Relaxed point defects in W4Se11In3 (P-3)

Each is one defect in a periodic cell, named by the atoms that it adds and removes. Nearby atoms may have rearranged, and its site needn't be the most stable one. Unless it was free, the lattice is the bulk crystal's, which may come from another functional.

One In vacancy (In17Se66W24, charge -1), relaxed in r2SCAN+rVV10:
107
Lattice="10.014 5.7816 0 0 11.5631 0 0 0 22.3071" pbc="T T T"
Se 1.658 0.98 1.617
Se 3.332 3.865 1.619
Se 6.661 3.869 1.621
Se 1.658 6.756 1.613
Se 4.993 6.759 1.62
Se 8.329 6.753 1.616
Se 6.665 9.649 1.62
Se 10.001 9.648 1.612
Se 3.33 9.651 1.62
Se 4.992 12.536 1.623
Se 8.329 12.544 1.614
Se 10.008 15.434 1.615
W 3.326 1.942 3.274
W 1.657 4.825 3.262
W 4.994 4.834 3.276
W 8.334 4.826 3.269
W 3.322 7.724 3.269
W 6.663 7.721 3.269
W 9.996 7.723 3.263
W 1.662 10.617 3.27
W 4.996 10.611 3.277
W 8.337 10.616 3.266
W 6.659 13.505 3.269
W 10.001 13.506 3.261
Se 1.649 0.986 4.915
Se 3.325 3.869 4.93
Se 6.663 3.866 4.926
Se 1.65 6.748 4.906
Se 8.332 6.749 4.917
Se 4.99 6.766 4.924
Se 0.001 9.649 4.917
Se 3.326 9.648 4.93
Se 6.677 9.65 4.918
Se 10.004 9.648 4.921
Se 4.994 12.539 4.933
Se 8.332 12.548 4.913
Se 2.228 11.513 8.17
Se 2.209 7.552 8.319
Se 8.756 15.288 8.296
Se 8.846 7.739 8.386
Se 5.6 9.585 8.399
Se 8.896 11.501 8.367
Se 5.505 5.639 8.478
Se 2.362 3.389 9.488
In 0.064 11.492 9.492
Se 5.116 13.365 9.499
In 3.257 9.657 9.553
In 10.002 13.461 9.696
In 6.637 7.627 9.784
In 3.301 5.796 9.89
In 9.84 9.623 9.927
In 6.777 11.389 9.908
In 6.728 15.381 9.915
In 3.504 2.206 11.71
In 3.328 9.658 12.332
In 0.022 11.562 12.29
In 10.012 13.481 12.494
In 3.345 5.977 12.625
In 6.691 7.728 12.594
In 9.892 9.669 12.672
In 6.781 11.461 12.659
In 6.854 15.515 12.651
Se 1.399 1.917 13.403
Se 4.323 11.817 13.409
Se 4.443 3.837 13.62
Se 1.123 9.679 13.765
Se 1.097 5.827 13.957
Se 7.971 5.9 13.959
Se 4.466 7.905 13.961
Se 7.844 13.481 13.964
Se 7.755 9.563 14.161
Se 0.009 1.929 17.371
Se 1.686 4.811 17.389
Se 5.02 4.82 17.378
Se 0.011 7.71 17.381
Se 3.335 7.705 17.386
Se 6.685 7.708 17.373
Se 1.682 10.606 17.38
Se 5.019 10.599 17.371
Se 8.365 10.618 17.394
Se 3.349 13.491 17.374
Se 6.678 13.491 17.391
Se 8.36 16.37 17.387
W 0.013 3.852 19.035
W 3.355 3.851 19.035
W 1.676 6.742 19.039
W 5.017 6.747 19.029
W 8.356 6.744 19.026
W 0.018 9.635 19.036
W 3.351 9.637 19.029
W 6.69 9.637 19.026
W 1.68 12.531 19.03
W 5.014 12.524 19.034
W 8.356 12.536 19.042
W 6.686 15.419 19.037
Se 0.007 1.925 20.682
Se 1.682 4.813 20.688
Se 5.018 4.824 20.686
Se 0.012 7.712 20.692
Se 3.348 7.71 20.684
Se 6.688 7.71 20.677
Se 1.685 10.604 20.683
Se 5.021 10.595 20.681
Se 8.355 10.601 20.685
Se 3.347 13.489 20.685
Se 6.68 13.493 20.69
Se 8.358 16.383 20.684

One In vacancy (In17Se66W24, charge -3), loosely relaxed in r2SCAN+rVV10:
107
Lattice="10.014 5.7816 0 0 11.5631 0 0 0 22.3071" pbc="T T T"
Se 1.67 0.983 1.669
Se 0.003 3.868 1.674
Se 3.346 3.869 1.67
Se 6.685 3.871 1.676
Se 1.668 6.756 1.67
Se 5.01 6.764 1.671
Se 8.349 6.754 1.679
Se 6.685 9.649 1.67
Se 0.004 9.654 1.675
Se 3.34 9.652 1.668
Se 5.01 12.54 1.672
Se 8.345 12.547 1.673
W 0.002 1.941 3.328
W 3.338 1.941 3.322
W 1.673 4.829 3.324
W 5.014 4.837 3.322
W 8.351 4.83 3.337
W 0.003 7.726 3.325
W 3.334 7.726 3.321
W 6.681 7.724 3.325
W 1.676 10.621 3.322
W 5.012 10.607 3.321
W 8.349 10.62 3.324
W 6.675 13.509 3.328
Se 1.673 0.983 4.985
Se 0.003 3.87 4.985
Se 3.352 3.87 4.976
Se 6.678 3.87 4.992
Se 1.67 6.752 4.977
Se 5.004 6.769 4.973
Se 8.348 6.759 4.992
Se 0.019 9.652 4.982
Se 3.341 9.651 4.985
Se 6.688 9.652 4.977
Se 5.004 12.529 4.971
Se 8.344 12.552 4.981
Se 8.857 15.386 8.196
Se 5.551 13.514 8.325
Se 2.153 3.89 8.414
Se 5.518 5.815 8.418
Se 5.487 9.647 8.437
Se 8.896 11.497 8.399
Se 2.237 7.735 8.461
Se 2.015 11.55 8.553
Se 9.12 7.284 9.1
In 6.649 11.597 9.706
In 3.303 13.44 9.651
In 9.937 13.616 9.696
In 6.775 15.44 9.657
In 3.307 5.785 9.808
In 6.679 7.75 9.793
In 9.957 9.598 9.844
In 3.242 9.726 9.868
In 0.065 11.326 11.543
In 3.335 1.932 12.422
In 6.7 3.886 12.455
In 0.033 7.767 12.519
In 6.661 11.532 12.498
In 0.011 3.857 12.593
In 3.315 5.785 12.607
In 6.625 7.651 12.555
In 3.228 9.592 12.678
Se 1.036 1.703 13.549
Se 7.986 5.758 13.658
Se 7.773 13.481 13.833
Se 4.465 3.817 13.871
Se 7.747 9.616 13.909
Se 4.439 11.596 13.874
Se 1.089 5.805 13.97
Se 4.458 7.669 14.014
Se 1.036 9.606 14.033
Se 0.011 1.934 17.338
Se 3.351 1.934 17.338
Se 5.021 4.833 17.346
Se 0.012 7.715 17.331
Se 3.334 7.715 17.349
Se 6.687 7.714 17.333
Se 1.687 10.614 17.34
Se 5.023 10.598 17.348
Se 8.362 10.614 17.349
Se 6.679 13.494 17.345
Se 8.36 16.381 17.334
Se 1.687 4.814 17.354
W 1.683 0.972 19
W 0.012 3.858 19.002
W 3.358 3.858 19.003
W 1.674 6.748 19.001
W 8.357 6.748 18.99
W 5.018 6.757 18.999
W 0.018 9.642 18.99
W 3.347 9.643 19
W 6.694 9.638 18.998
W 5.016 12.53 18.999
W 8.357 12.539 19.001
W 6.69 15.423 18.996
Se 0.007 1.93 20.649
Se 6.691 7.712 20.648
Se 8.361 16.386 20.643
Se 1.683 4.82 20.654
Se 5.024 4.829 20.652
Se 0.011 7.72 20.651
Se 3.345 7.714 20.652
Se 1.679 10.607 20.651
Se 5.021 10.601 20.651
Se 8.358 10.609 20.653
Se 3.351 13.494 20.654
Se 6.684 13.498 20.652

One W vacancy (In18Se66W23, charge -2), relaxed in r2SCAN+rVV10:
107
Lattice="10.014 5.7816 0 0 11.5631 0 0 0 22.3071" pbc="T T T"
Se 3.334 3.955 1.621
Se 8.27 6.708 1.594
Se 1.667 6.83 1.585
Se 4.99 6.793 1.621
Se 6.729 9.629 1.605
Se 3.343 9.703 1.634
Se 8.375 12.496 1.607
Se 6.635 15.389 1.62
Se 9.978 15.417 1.623
Se 1.588 0.937 1.654
Se 0.101 3.796 1.68
Se 5.022 12.518 1.655
W 8.288 4.804 3.268
W 5.018 4.858 3.258
W 1.771 4.956 3.261
W 9.936 7.56 3.271
W 6.67 7.723 3.266
W 3.313 7.768 3.267
W 1.633 10.584 3.276
W 5.082 10.608 3.27
W 8.386 10.583 3.267
W 6.694 13.442 3.263
W 10.007 13.489 3.261
Se 1.556 0.922 4.924
Se 0.104 3.8 4.858
Se 3.337 3.93 4.876
Se 8.261 6.7 4.942
Se 1.662 6.822 4.939
Se 4.986 6.791 4.905
Se 6.739 9.628 4.928
Se 3.345 9.695 4.916
Se 5.016 12.514 4.874
Se 8.372 12.503 4.918
Se 6.63 15.389 4.913
Se 9.976 15.407 4.91
Se 2.214 3.876 8.305
Se 2.219 11.542 8.322
Se 5.596 13.492 8.3
Se 5.575 5.759 8.358
Se 2.244 7.74 8.375
Se 8.922 7.726 8.364
Se 5.542 9.639 8.357
Se 8.925 11.537 8.364
Se 8.876 15.42 8.371
In 3.35 1.935 9.632
In 0.036 3.848 9.75
In 3.337 5.78 9.7
In 0.003 7.711 9.701
In 6.681 7.71 9.695
In 0.007 11.563 9.712
In 6.68 11.571 9.694
In 6.656 15.397 9.747
In 3.338 9.671 9.755
In 3.336 1.929 12.422
In 3.336 5.772 12.49
In 6.674 7.701 12.474
In 3.332 9.627 12.533
In 10.01 9.626 12.528
In 0.003 11.553 12.503
In 6.676 11.562 12.484
In 10.011 13.482 12.481
In 6.674 15.414 12.527
Se 1.144 1.913 13.861
Se 4.427 3.833 13.861
Se 1.113 5.791 13.874
Se 7.789 5.799 13.879
Se 4.467 7.69 13.875
Se 1.093 9.618 13.887
Se 7.766 9.626 13.872
Se 4.444 11.595 13.85
Se 7.801 13.477 13.877
Se 3.341 1.929 17.433
Se 1.678 4.812 17.438
Se 5.014 4.824 17.436
Se 0.004 7.709 17.43
Se 3.334 7.711 17.438
Se 6.68 7.71 17.429
Se 10.011 7.709 17.436
Se 1.678 10.609 17.436
Se 5.015 10.596 17.436
Se 8.354 10.607 17.438
Se 6.671 13.491 17.437
Se 8.352 16.375 17.437
W 1.671 0.968 19.088
W 0.008 3.853 19.086
W 3.347 3.856 19.088
W 1.672 6.742 19.086
W 5.011 6.748 19.084
W 8.348 6.743 19.085
W 0.011 9.637 19.084
W 3.344 9.64 19.086
W 6.684 9.636 19.085
W 5.01 12.524 19.087
W 8.347 12.533 19.086
W 6.679 15.416 19.086
Se 0.002 1.926 20.745
Se 3.342 1.928 20.744
Se 1.678 4.816 20.746
Se 5.011 4.822 20.744
Se 0.004 7.711 20.737
Se 3.341 7.712 20.738
Se 6.68 7.709 20.736
Se 1.674 10.606 20.744
Se 5.015 10.602 20.745
Se 8.354 10.602 20.74
Se 6.674 13.488 20.745
Se 8.351 16.378 20.738

One W vacancy (In18Se66W23, charge -4), relaxed in r2SCAN+rVV10:
107
Lattice="10.014 5.7816 0 0 11.5631 0 0 0 22.3071" pbc="T T T"
Se 1.768 12.469 1.479
Se 3.299 3.845 1.592
Se 6.629 3.865 1.623
Se 4.939 6.726 1.607
Se 1.644 6.808 1.608
Se 3.387 9.624 1.592
Se 10.008 9.755 1.61
Se 5.046 12.486 1.589
Se 8.331 12.611 1.592
Se 9.99 15.485 1.622
Se 8.313 6.747 1.735
Se 6.777 9.573 1.699
W 1.666 4.864 3.226
W 1.718 10.623 3.214
W 3.344 13.445 3.201
W 4.938 4.813 3.265
W 8.29 4.793 3.294
W 6.594 7.565 3.305
W 3.31 7.73 3.267
W 5.032 10.581 3.261
W 8.429 10.748 3.286
W 6.645 13.501 3.263
W 9.984 13.556 3.261
Se 1.536 1.047 4.67
Se 3.267 3.813 4.88
Se 6.602 3.845 4.928
Se 4.891 6.713 4.949
Se 1.631 6.771 4.903
Se 6.757 9.596 4.878
Se 0.014 9.706 4.903
Se 3.349 9.656 4.915
Se 9.974 9.717 4.874
Se 4.99 12.502 4.905
Se 8.319 12.638 4.939
Se 8.173 6.658 4.999
Se 2.006 11.87 8.148
Se 8.606 8.07 8.288
Se 2.085 4.157 8.42
Se 2.158 7.953 8.409
Se 5.275 9.913 8.378
Se 8.785 11.816 8.417
Se 5.466 13.726 8.384
Se 8.787 15.643 8.378
Se 5.453 5.965 8.451
In 3.167 2.117 9.636
In 9.827 6.161 9.648
In 9.85 9.84 9.743
In 6.524 11.749 9.729
In 6.602 4.057 9.806
In 6.425 8.013 9.798
In 3.016 10.049 9.833
In 9.948 13.754 9.764
In 3.241 6.056 9.854
In 0.346 11.217 12.356
In 3.438 13.194 12.391
In 0.09 3.616 12.489
In 6.878 7.379 12.514
In 0.187 7.525 12.518
In 3.616 9.185 12.502
In 6.762 11.321 12.487
In 3.524 5.547 12.601
In 6.845 15.193 12.551
Se 1.247 1.689 13.825
Se 4.588 3.519 13.87
Se 1.232 5.544 13.88
Se 8.126 5.484 13.855
Se 7.886 9.404 13.885
Se 4.537 11.317 13.851
Se 7.949 13.223 13.872
Se 1.366 9.345 13.964
Se 4.747 7.326 14.084
Se 0.008 1.929 17.428
Se 1.686 4.811 17.429
Se 5.022 4.826 17.419
Se 0.013 7.71 17.417
Se 3.344 7.712 17.425
Se 6.692 7.708 17.419
Se 1.685 10.61 17.423
Se 5.025 10.593 17.43
Se 8.362 10.607 17.424
Se 3.351 13.488 17.417
Se 6.683 13.492 17.424
Se 8.362 16.378 17.428
W 0.013 3.858 19.081
W 3.357 3.851 19.073
W 1.68 6.743 19.075
W 5.023 6.75 19.074
W 8.356 6.743 19.08
W 0.019 9.638 19.074
W 3.349 9.638 19.078
W 6.699 9.633 19.076
W 1.686 12.53 19.081
W 5.016 12.527 19.077
W 8.359 12.529 19.076
W 6.69 15.421 19.076
Se 0.01 1.929 20.736
Se 1.683 4.817 20.735
Se 5.021 4.821 20.729
Se 0.014 7.711 20.73
Se 3.349 7.709 20.728
Se 6.692 7.707 20.739
Se 1.684 10.606 20.738
Se 5.026 10.596 20.731
Se 8.361 10.604 20.739
Se 3.35 13.489 20.737
Se 6.686 13.494 20.728
Se 8.359 16.382 20.736

One W vacancy (In18Se66W23, charge -1, atomic moments summing to 0.9 μB), loosely relaxed in r2SCAN+rVV10:
107
Lattice="10.014 5.7816 0 0 11.5631 0 0 0 22.3071" pbc="T T T"
Se 6.62 3.835 1.643
Se 3.317 3.935 1.632
Se 8.296 6.713 1.613
Se 1.659 6.819 1.608
Se 4.984 6.798 1.618
Se 6.727 9.638 1.602
Se 5.065 12.522 1.624
Se 8.383 12.495 1.615
Se 9.956 15.393 1.628
Se 0.073 3.803 1.668
Se 3.339 9.72 1.657
Se 1.603 12.478 1.657
W 8.293 4.799 3.28
W 1.745 4.915 3.254
W 4.981 4.881 3.288
W 9.947 7.606 3.306
W 6.666 7.729 3.263
W 3.316 7.765 3.276
W 1.583 10.608 3.262
W 5.108 10.618 3.295
W 8.379 10.584 3.277
W 6.693 13.433 3.253
W 10.002 13.485 3.284
Se 1.544 0.943 4.944
Se 0.08 3.821 4.896
Se 6.618 3.823 4.914
Se 3.366 3.928 4.91
Se 8.257 6.709 4.94
Se 1.671 6.792 4.941
Se 4.988 6.817 4.92
Se 6.746 9.617 4.942
Se 3.329 9.712 4.904
Se 5.009 12.474 4.901
Se 8.355 12.502 4.935
Se 9.971 15.407 4.932
Se 2.202 3.865 8.346
Se 5.593 13.499 8.346
Se 5.577 5.76 8.365
Se 2.25 7.726 8.386
Se 8.924 7.722 8.369
Se 5.541 9.641 8.37
Se 2.241 11.537 8.364
Se 8.92 11.543 8.377
Se 8.873 15.422 8.381
In 3.349 1.936 9.672
In 3.345 5.772 9.715
In 0.007 7.716 9.71
In 6.682 7.711 9.697
In 0.012 11.566 9.716
In 6.68 11.568 9.715
In 6.665 3.848 9.764
In 0.014 3.853 9.763
In 3.346 9.648 9.775
In 0 3.836 12.539
In 3.335 5.772 12.496
In 0.003 7.698 12.485
In 6.681 7.701 12.474
In 3.336 9.623 12.55
In 0.006 11.554 12.5
In 6.674 11.557 12.497
In 3.345 13.484 12.455
In 6.673 15.406 12.54
Se 1.146 1.906 13.867
Se 4.427 3.838 13.867
Se 1.112 5.788 13.872
Se 7.793 5.795 13.868
Se 4.477 7.686 13.872
Se 1.092 9.622 13.881
Se 7.769 9.624 13.87
Se 4.448 11.582 13.866
Se 7.811 13.472 13.874
Se 0 1.929 17.415
Se 3.344 1.93 17.412
Se 1.68 4.813 17.416
Se 5.015 4.826 17.416
Se 0.006 7.711 17.408
Se 3.337 7.712 17.416
Se 6.682 7.712 17.409
Se 1.68 10.61 17.415
Se 5.017 10.598 17.416
Se 8.355 10.608 17.416
Se 6.673 13.492 17.416
Se 8.355 16.377 17.415
W 1.674 0.969 19.067
W 0.009 3.855 19.065
W 3.349 3.856 19.068
W 1.673 6.744 19.064
W 8.35 6.745 19.064
W 5.013 6.751 19.064
W 0.012 9.638 19.063
W 3.345 9.64 19.066
W 6.686 9.638 19.065
W 5.012 12.527 19.068
W 8.349 12.533 19.064
W 6.682 15.418 19.065
Se 0.003 1.928 20.72
Se 3.343 1.93 20.723
Se 1.677 4.819 20.721
Se 5.015 4.823 20.719
Se 0.006 7.712 20.714
Se 3.341 7.713 20.716
Se 6.682 7.711 20.716
Se 1.676 10.606 20.721
Se 5.016 10.602 20.721
Se 8.355 10.604 20.716
Se 6.678 13.491 20.722
Se 8.353 16.38 20.715

One W vacancy (In18Se66W23, charge +1, atomic moments summing to 0.6 μB), relaxed in r2SCAN+rVV10:
107
Lattice="10.014 5.7816 0 0 11.5631 0 0 0 22.3071" pbc="T T T"
Se 3.284 3.835 1.643
Se 6.608 3.82 1.59
Se 4.939 6.714 1.568
Se 8.225 6.654 1.559
Se 1.644 6.775 1.602
Se 3.371 9.648 1.577
Se 6.717 9.613 1.589
Se 0.009 9.707 1.632
Se 9.982 9.683 1.641
Se 5.033 12.498 1.591
Se 8.333 12.613 1.584
Se 1.615 1.035 1.775
W 8.25 4.786 3.232
W 6.601 7.643 3.204
W 3.333 7.734 3.245
W 5.034 10.583 3.25
W 8.395 10.692 3.189
W 4.975 4.808 3.256
W 1.66 4.887 3.309
W 1.775 10.584 3.293
W 3.412 13.449 3.266
W 6.659 13.485 3.272
W 10.004 13.538 3.257
Se 8.367 6.755 4.751
Se 6.766 9.595 4.836
Se 3.333 3.835 4.916
Se 6.634 3.842 4.929
Se 0.068 3.874 4.858
Se 4.975 6.741 4.903
Se 1.668 6.822 4.916
Se 3.412 9.615 4.949
Se 0 9.7 4.889
Se 1.729 12.467 4.925
Se 5.039 12.474 4.944
Se 8.357 12.553 4.916
Se 2.201 3.872 8.375
Se 5.566 5.763 8.375
Se 2.246 7.731 8.373
Se 8.913 7.722 8.353
Se 5.551 9.653 8.357
Se 8.912 11.538 8.372
Se 2.231 11.552 8.354
Se 5.583 13.512 8.376
Se 8.879 15.422 8.377
In -0.001 0.01 9.727
In 3.338 1.937 9.706
In 3.336 5.791 9.742
In 0.003 7.708 9.712
In 6.681 7.719 9.703
In 6.682 11.57 9.735
In 6.677 3.863 9.783
In 10.009 9.627 9.773
In 3.347 9.653 9.759
In 3.338 1.929 12.489
In 3.337 5.779 12.528
In -0.001 7.704 12.492
In 6.673 7.711 12.486
In 3.34 9.639 12.543
In 0 11.558 12.52
In 6.68 11.56 12.523
In 6.674 3.853 12.564
In 10.01 9.629 12.556
Se 1.133 1.913 13.887
Se 4.431 3.843 13.894
Se 1.108 5.8 13.888
Se 7.786 5.81 13.885
Se 4.468 7.704 13.882
Se 1.101 9.623 13.881
Se 7.77 9.623 13.891
Se 4.449 11.587 13.882
Se 7.81 13.481 13.89
Se 1.677 4.81 17.429
Se 5.014 4.823 17.432
Se 0.005 7.708 17.425
Se 3.334 7.707 17.431
Se 6.68 7.707 17.423
Se 10.008 7.707 17.427
Se 1.677 10.605 17.429
Se 5.016 10.591 17.433
Se 8.353 10.606 17.43
Se 3.343 13.489 17.421
Se 6.672 13.489 17.432
Se 8.353 16.372 17.43
W 1.673 0.967 19.076
W 3.345 3.849 19.079
W 0.006 3.852 19.079
W 1.672 6.739 19.08
W 5.011 6.747 19.08
W 8.347 6.739 19.078
W 0.011 9.636 19.08
W 3.342 9.635 19.082
W 6.689 9.632 19.08
W 5.008 12.522 19.08
W 8.35 12.529 19.08
W 6.682 15.415 19.082
Se 0.002 1.925 20.727
Se 1.673 4.811 20.729
Se 5.009 4.818 20.726
Se 0.005 7.71 20.727
Se 3.338 7.707 20.728
Se 6.683 7.704 20.727
Se 1.676 10.609 20.73
Se 5.015 10.594 20.725
Se 8.356 10.601 20.731
Se 3.337 13.486 20.731
Se 6.677 13.488 20.727
Se 8.352 16.379 20.728

One Se vacancy (In18Se65W24, charge -2), relaxed in r2SCAN+rVV10:
107
Lattice="10.014 5.7816 0 0 11.5631 0 0 0 22.3071" pbc="T T T"
Se 1.665 0.965 1.637
Se 0.002 3.848 1.633
Se 3.341 3.851 1.632
Se 1.667 6.736 1.63
Se 5.004 6.745 1.629
Se 8.347 6.74 1.632
Se 0.003 9.631 1.627
Se 3.336 9.632 1.627
Se 6.681 9.632 1.624
Se 5.003 12.521 1.627
Se 8.342 12.526 1.627
Se 6.675 15.414 1.627
W 1.669 4.811 3.285
W 5.011 4.817 3.281
W 0 7.704 3.279
W 3.33 7.707 3.281
W 6.676 7.707 3.279
W 10.01 7.707 3.291
W 1.67 10.597 3.281
W 5.008 10.591 3.276
W 8.348 10.598 3.279
W 3.338 13.486 3.284
W 6.669 13.488 3.279
W 8.345 16.371 3.279
Se 0 3.854 4.945
Se 3.349 3.852 4.935
Se 1.665 6.735 4.938
Se 8.339 6.73 4.933
Se 5.002 6.75 4.929
Se 0.007 9.629 4.931
Se 3.339 9.634 4.938
Se 6.685 9.633 4.927
Se 1.669 12.523 4.945
Se 5.006 12.512 4.93
Se 8.339 12.53 4.928
Se 6.677 15.411 4.941
Se 8.765 7.892 8.316
Se 2.234 3.833 8.383
Se 5.56 5.795 8.392
Se 5.627 9.648 8.367
Se 8.967 11.753 8.442
Se 5.414 13.523 8.418
Se 2.318 7.942 8.465
Se 9.001 15.648 8.471
In 2.963 12.99 9.642
In 0.3 0.365 9.671
In 0.001 3.924 9.707
In 6.68 3.863 9.739
In 3.302 5.83 9.716
In 6.668 11.631 9.696
In 6.634 7.729 9.79
In 0.087 7.913 9.8
In 3.377 10.087 9.757
In 3.274 13.351 12.397
In 0.015 3.768 12.489
In 3.358 5.747 12.518
In 6.616 11.518 12.486
In 6.672 15.38 12.531
In 9.989 17.213 12.492
In 6.653 7.626 12.571
In 0.039 7.737 12.567
In 3.347 9.445 12.553
Se 4.399 3.725 13.808
Se 7.78 9.6 13.849
Se 1.091 1.862 13.894
Se 1.107 5.732 13.856
Se 4.432 11.501 13.897
Se 7.786 13.429 13.866
Se 7.761 5.722 13.96
Se 4.506 7.554 14.044
Se 1.127 9.585 14.04
Se 1.677 4.809 17.384
Se 5.014 4.824 17.377
Se 0.004 7.707 17.377
Se 3.33 7.71 17.388
Se 6.68 7.707 17.375
Se 10.009 7.707 17.386
Se 1.678 10.608 17.389
Se 5.015 10.589 17.386
Se 8.352 10.604 17.384
Se 3.342 13.488 17.375
Se 6.671 13.488 17.383
Se 8.357 16.371 17.386
W 1.673 0.967 19.038
W 0.005 3.852 19.037
W 3.348 3.851 19.034
W 1.669 6.739 19.037
W 5.012 6.748 19.033
W 8.346 6.74 19.037
W 0.012 9.632 19.038
W 3.343 9.636 19.041
W 6.685 9.631 19.037
W 5.009 12.522 19.035
W 8.348 12.529 19.035
W 6.68 15.416 19.034
Se -0.001 1.926 20.689
Se 1.677 4.812 20.687
Se 5.013 4.82 20.685
Se 0.003 7.706 20.688
Se 3.339 7.706 20.688
Se 6.679 7.706 20.688
Se 1.675 10.603 20.691
Se 5.015 10.596 20.689
Se 8.351 10.601 20.688
Se 3.343 13.49 20.687
Se 6.676 13.49 20.686
Se 8.35 16.376 20.687

One Se vacancy (In18Se65W24, charge -4), loosely relaxed in r2SCAN+rVV10:
107
Lattice="10.014 5.7816 0 0 11.5631 0 0 0 22.3071" pbc="T T T"
Se 1.648 12.49 1.47
Se 3.343 3.816 1.625
Se 1.665 6.74 1.612
Se 5.018 6.72 1.636
Se 8.395 6.753 1.638
Se 0.007 9.62 1.6
Se 3.363 9.588 1.567
Se 6.692 9.624 1.627
Se 10.001 9.642 1.587
Se 8.319 12.523 1.633
Se 6.672 15.405 1.647
Se 4.936 12.541 1.655
W 1.746 10.626 3.147
W 0.175 1.985 3.207
W 1.655 4.805 3.25
W 3.104 1.896 3.256
W 4.996 4.799 3.289
W 3.333 7.705 3.266
W 6.698 7.704 3.27
W 4.983 10.555 3.252
W 8.36 10.593 3.28
W 6.647 13.483 3.287
W 10.011 13.483 3.264
W 8.374 16.367 3.267
Se 0.06 3.812 4.94
Se 3.272 3.794 4.929
Se 1.663 6.726 4.907
Se 5.013 6.748 4.92
Se 8.49 6.764 4.866
Se 6.679 9.629 4.916
Se 0.1 9.706 4.869
Se 3.304 9.683 4.911
Se 4.858 12.509 4.881
Se 8.333 12.531 4.927
Se 6.685 15.414 4.935
Se 2.041 8.038 8.329
Se 2.015 11.903 8.294
Se 5.353 6.058 8.425
Se 8.682 8.054 8.395
Se 5.345 9.949 8.393
Se 8.757 11.841 8.447
Se 5.424 13.781 8.405
Se 8.672 15.74 8.371
Se 2.053 4.188 8.453
In 3.171 2.21 9.74
In 9.822 6.105 9.735
In 6.483 4.161 9.838
In 6.448 8.013 9.785
In 9.848 9.915 9.839
In 3.089 9.984 9.756
In 6.509 11.839 9.79
In 9.851 13.846 9.759
In 3.127 6.167 9.85
In 0.226 7.435 12.474
In 6.812 7.424 12.504
In 3.489 9.291 12.473
In 0.18 11.272 12.464
In 6.834 11.301 12.525
In 3.493 13.23 12.476
In 0.145 3.612 12.568
In 3.564 5.462 12.554
In 6.867 15.122 12.555
Se 1.276 1.652 13.888
Se 1.305 5.527 13.937
Se 7.976 5.529 13.903
Se 1.278 9.367 13.922
Se 7.914 9.356 13.927
Se 4.575 11.283 13.856
Se 8.021 13.189 13.919
Se 4.646 3.511 13.973
Se 4.629 7.423 13.97
Se 0.004 1.918 17.395
Se 1.682 4.798 17.4
Se 5.017 4.816 17.396
Se 0.01 7.696 17.39
Se 3.339 7.697 17.399
Se 6.684 7.696 17.387
Se 1.681 10.597 17.395
Se 5.019 10.581 17.4
Se 8.357 10.596 17.399
Se 3.346 13.479 17.389
Se 6.68 13.478 17.392
Se 8.356 16.363 17.408
W 3.349 3.844 19.048
W 1.675 6.726 19.048
W 5.02 6.738 19.048
W 8.35 6.739 19.048
W 0.018 9.62 19.048
W 3.347 9.626 19.049
W 6.687 9.618 19.047
W 1.679 12.52 19.048
W 5.018 12.515 19.045
W 8.353 12.522 19.048
W 6.679 15.399 19.048
W 0.015 3.844 19.05
Se 0.007 1.917 20.702
Se 1.682 4.805 20.707
Se 5.015 4.811 20.705
Se 0.009 7.695 20.704
Se 3.345 7.694 20.702
Se 6.685 7.697 20.707
Se 1.68 10.591 20.701
Se 5.02 10.589 20.702
Se 8.355 10.594 20.701
Se 3.349 13.479 20.701
Se 6.68 13.476 20.706
Se 8.353 16.368 20.698
